Relaxed structures from a DFT study of the aqueous equilibrium [Fe(H2O)6]³⁺ + C2F3O2⁻ ⇌ [Fe(C2F3O2)(H2O)5]²⁺ + H2O; ligand, in any protonation state: trifluoroacetate

They can include metastable forms and fragments. Learned potentials proposed many of the starting structures.

A dissolved species (2 C, 3 F, 1 Fe, 10 H and 7 O atoms, charge +2, sextet), relaxed in B3LYP-D4 in a continuum of water:
23
pbc="F F F"
Fe 0.333 -0.716 0.004
O -0.558 0.957 -0.437
C -0.579 2.116 0.108
C -1.467 3.125 -0.68
F -2.716 2.65 -0.816
F -0.965 3.321 -1.912
F -1.535 4.308 -0.066
O 0.001 2.482 1.121
O -1.333 -1.329 1.055
O -0.454 -1.766 -1.58
O 1.347 -2.413 0.574
O 1.206 0.15 1.652
O 1.914 -0.185 -1.189
H -1.887 -0.631 1.448
H -1.204 -2.01 1.738
H 0.156 -2.155 -2.232
H -1.136 -2.435 -1.39
H 1.685 -2.499 1.483
H 0.985 -3.279 0.317
H 0.881 1.087 1.722
H 1.045 -0.28 2.511
H 1.74 0.379 -1.964
H 2.539 -0.877 -1.47

A dissolved species (2 C, 3 F, 1 Fe, 12 H and 8 O atoms, charge +2, sextet), relaxed in B3LYP-D4 in a continuum of water:
26
pbc="F F F"
Fe 0.612 -0.04 0.291
O -1.253 -0.343 -0.207
C -1.991 0.036 -1.18
C -3.475 -0.406 -1.001
F -4.006 0.166 0.095
F -3.559 -1.738 -0.847
F -4.224 -0.062 -2.051
O -1.669 0.671 -2.175
O 2.593 0.38 0.677
O -0.028 2.047 0.557
O 0.407 0.258 2.399
O 1.406 -1.468 -1.102
O 0.961 0.953 -1.632
O 0.351 -2.003 1.237
H 2.804 1.08 1.32
H 3.19 0.502 -0.082
H 0.7 2.686 0.645
H -0.595 2.191 1.334
H 0.592 -0.519 2.953
H 0.885 1.006 2.798
H 1.888 -1.024 -1.822
H 1.985 -2.172 -0.763
H 0.064 1.019 -2.047
H 1.294 1.862 -1.554
H 1.178 -2.446 1.499
H -0.111 -2.634 0.658

A dissolved species (2 C, 3 F, 1 Fe, 10 H and 7 O atoms, charge +2, sextet), relaxed in B3LYP-D4 in a continuum of water:
23
pbc="F F F"
Fe -0.442 0.48 -0.402
O 0.282 -0.687 0.986
C 1.448 -1.157 1.228
C 1.459 -2.108 2.461
F 1.106 -1.435 3.571
F 2.666 -2.64 2.664
F 0.581 -3.11 2.293
O 2.489 -0.938 0.622
O -1.218 1.731 -1.853
O 1.443 0.815 -1.097
O -0.317 2.144 0.806
O -0.674 -1.061 -1.754
O -2.331 0.135 0.299
H -2.495 -0.672 0.819
H -1.572 -1.244 -2.085
H 2.09 0.205 -0.652
H -1.158 1.452 -2.784
H -1.143 2.61 1.024
H -0.082 -1.067 -2.526
H 1.606 0.799 -2.056
H 0.335 2.824 0.56
H -0.985 2.675 -1.822
H -3.089 0.251 -0.303

A dissolved species (2 C, 3 F, 1 Fe, 10 H and 7 O atoms, charge +2, sextet), relaxed in B3LYP-D4 in a continuum of water:
23
pbc="F F F"
Fe -0.608 0.457 -0.064
O 0.853 -0.665 0.585
C 1.826 -1.271 0.015
C 2.68 -2.098 1.021
F 1.923 -3.026 1.63
F 3.693 -2.719 0.414
F 3.189 -1.296 1.972
O 2.131 -1.256 -1.171
O 0.275 0.524 -1.897
O 0.356 2.201 0.458
O -1.473 0.363 1.787
O -1.75 -1.169 -0.622
O -2.163 1.637 -0.737
H -0.276 0.448 -2.696
H 0.674 2.77 -0.266
H -1.877 -1.321 -1.575
H -2.769 1.265 -1.403
H -0.909 0.193 2.563
H -1.964 2.55 -1.01
H 1.013 -0.14 -1.953
H -2.623 -1.268 -0.201
H -2.126 1.037 2.043
H -0.075 2.785 1.108

A dissolved species (2 C, 3 F, 1 Fe, 10 H and 7 O atoms, charge +2, sextet), relaxed in B3LYP-D4 in a continuum of water:
23
pbc="F F F"
Fe 0.317 -0.599 -0.353
O -0.985 0.622 0.437
C -0.966 1.87 0.722
C -2.259 2.332 1.46
F -2.245 3.644 1.704
F -3.346 2.054 0.722
F -2.384 1.69 2.634
O -0.083 2.683 0.482
O 1.46 0.994 -0.899
O 1.704 -1.885 -1.188
O 1.383 -0.772 1.411
O -0.811 -2.208 0.211
O -0.638 -0.611 -2.177
H 1.147 1.819 -0.44
H 2.428 0.937 -0.815
H 2.587 -1.932 -0.78
H 1.837 -1.853 -2.152
H 1.532 -1.669 1.759
H 2.238 -0.308 1.456
H -0.388 -3.084 0.265
H -1.4 -2.122 0.981
H -0.916 -1.474 -2.533
H -0.211 -0.129 -2.907

A dissolved species (2 C, 3 F, 1 Fe, 10 H and 7 O atoms, charge +2, sextet), relaxed in B3LYP-D4 in a continuum of water:
23
pbc="F F F"
Fe 0.678 -0.245 -0.256
O -0.711 0.669 0.767
C -1.931 0.97 0.523
C -2.644 1.606 1.754
F -1.981 2.697 2.173
F -2.682 0.732 2.775
F -3.897 1.965 1.467
O -2.551 0.812 -0.52
O -0.497 -0.165 -1.916
O 1.839 -0.337 1.423
O -0.069 -2.122 0.184
O 1.597 1.519 -0.784
O 2.159 -1.21 -1.332
H -0.551 -0.94 -2.503
H -1.418 0.117 -1.673
H 2.578 -0.97 1.454
H 1.406 -0.35 2.295
H 0.527 -2.746 0.636
H -0.491 -2.612 -0.544
H 2.512 1.663 -0.483
H 1.563 1.776 -1.722
H 1.977 -2.108 -1.662
H 2.588 -0.721 -2.057

A dissolved species (2 C, 3 F, 1 Fe, 10 H and 7 O atoms, charge +2, sextet), relaxed in B3LYP-D4 in a continuum of water:
23
pbc="F F F"
Fe 0.478 -0.586 0.099
O -0.236 1.185 -0.311
C -1.312 1.797 0.018
C -1.451 3.177 -0.692
F -1.341 3.041 -2.024
F -0.479 4.01 -0.282
F -2.627 3.751 -0.428
O -2.179 1.427 0.798
O -0.904 -0.789 1.58
O -0.799 -1.526 -1.226
O 1.239 -2.459 0.531
O 1.854 0.156 1.436
O 1.848 -0.388 -1.404
H -1.325 -1.654 1.727
H -1.613 -0.099 1.488
H -0.396 -2.066 -1.93
H -1.521 -2.057 -0.843
H 1.642 -2.604 1.405
H 0.691 -3.239 0.335
H 1.709 -0.043 2.378
H 2.796 -0.007 1.254
H 1.624 0.159 -2.178
H 2.302 -1.184 -1.732

A dissolved species (2 C, 3 F, 1 Fe, 10 H and 7 O atoms, charge +2, sextet), relaxed in B3LYP-D4 in a continuum of water:
23
pbc="F F F"
Fe 0.593 -0.462 0.154
O -0.687 1.012 0.217
C -1.884 1.153 -0.215
C -2.42 2.602 -0.018
F -3.616 2.767 -0.586
F -1.575 3.5 -0.55
F -2.538 2.877 1.294
O -2.606 0.305 -0.722
O -0.922 -1.726 -0.339
O 2.101 0.828 0.637
O 0.999 -0.155 -1.85
O 0.355 -0.896 2.152
O 1.949 -2.017 0.083
H 2.017 1.769 0.399
H 2.163 -2.413 -0.78
H -1.72 -1.211 -0.631
H 0.665 -0.82 -2.478
H 1.127 -0.779 2.734
H 1.919 0.035 -2.104
H -0.051 -1.749 2.387
H 1.864 -2.746 0.722
H 3.025 0.566 0.475
H -0.757 -2.44 -0.979

A dissolved species with 12 outer waters (2 C, 3 F, 1 Fe, 34 H and 19 O atoms, charge +2, sextet), relaxed in B3LYP-D4 in a continuum of water:
59
pbc="F F F"
Fe 0.791 -0.356 -0.174
O 1.809 -0.838 1.485
C 2.855 -0.335 2.004
C 3.092 -0.845 3.458
F 4.238 -0.388 3.971
F 3.128 -2.189 3.493
F 2.089 -0.445 4.263
O 3.647 0.465 1.514
O -0.132 0.136 -1.986
O 2.593 0.318 -0.979
O 0.371 1.49 0.476
O 1.104 -2.212 -0.962
O -0.868 -1.067 0.744
H -0.712 -1.954 1.225
H 0.308 -2.615 -1.41
H 3.18 0.609 -0.241
H -0.219 -0.617 -2.595
H -0.574 1.835 0.471
H 1.893 -2.282 -1.57
H 2.484 1.059 -1.638
H 0.928 2.267 0.146
H -1.043 0.568 -1.943
H -1.684 -1.182 0.173
O -0.487 -3.296 1.996
H 0.432 -3.326 2.305
H -0.564 -4.018 1.318
O -3.153 2.294 2.756
H -2.569 1.527 2.988
H -4.051 1.931 2.722
O 3.364 -2.057 -2.351
H 3.39 -1.129 -2.043
H 3.297 -2.002 -3.317
O -1.987 2.655 0.348
H -1.685 3.582 0.22
H -2.486 2.609 1.206
O -0.766 -5.122 0.011
H -0.984 -4.531 -0.746
H -1.534 -5.704 0.112
O -2.531 1.161 -1.778
H -2.45 1.797 -1.015
H -2.908 1.652 -2.523
O -0.775 5.102 -0.17
H -1.107 5.598 -0.936
H -0.734 5.753 0.549
O -2.912 -1.375 -0.913
H -3.79 -1.603 -0.572
H -2.978 -0.464 -1.291
O -1.156 -3.209 -1.949
H -1.269 -3.394 -2.894
H -1.869 -2.572 -1.699
O 1.595 3.606 -0.445
H 1.693 3.317 -1.376
H 0.824 4.216 -0.433
O 1.81 2.106 -2.782
H 1.005 1.558 -2.865
H 2.193 2.168 -3.671
O -1.345 0.301 3.196
H -1.184 -0.131 2.331
H -1.607 -0.422 3.787
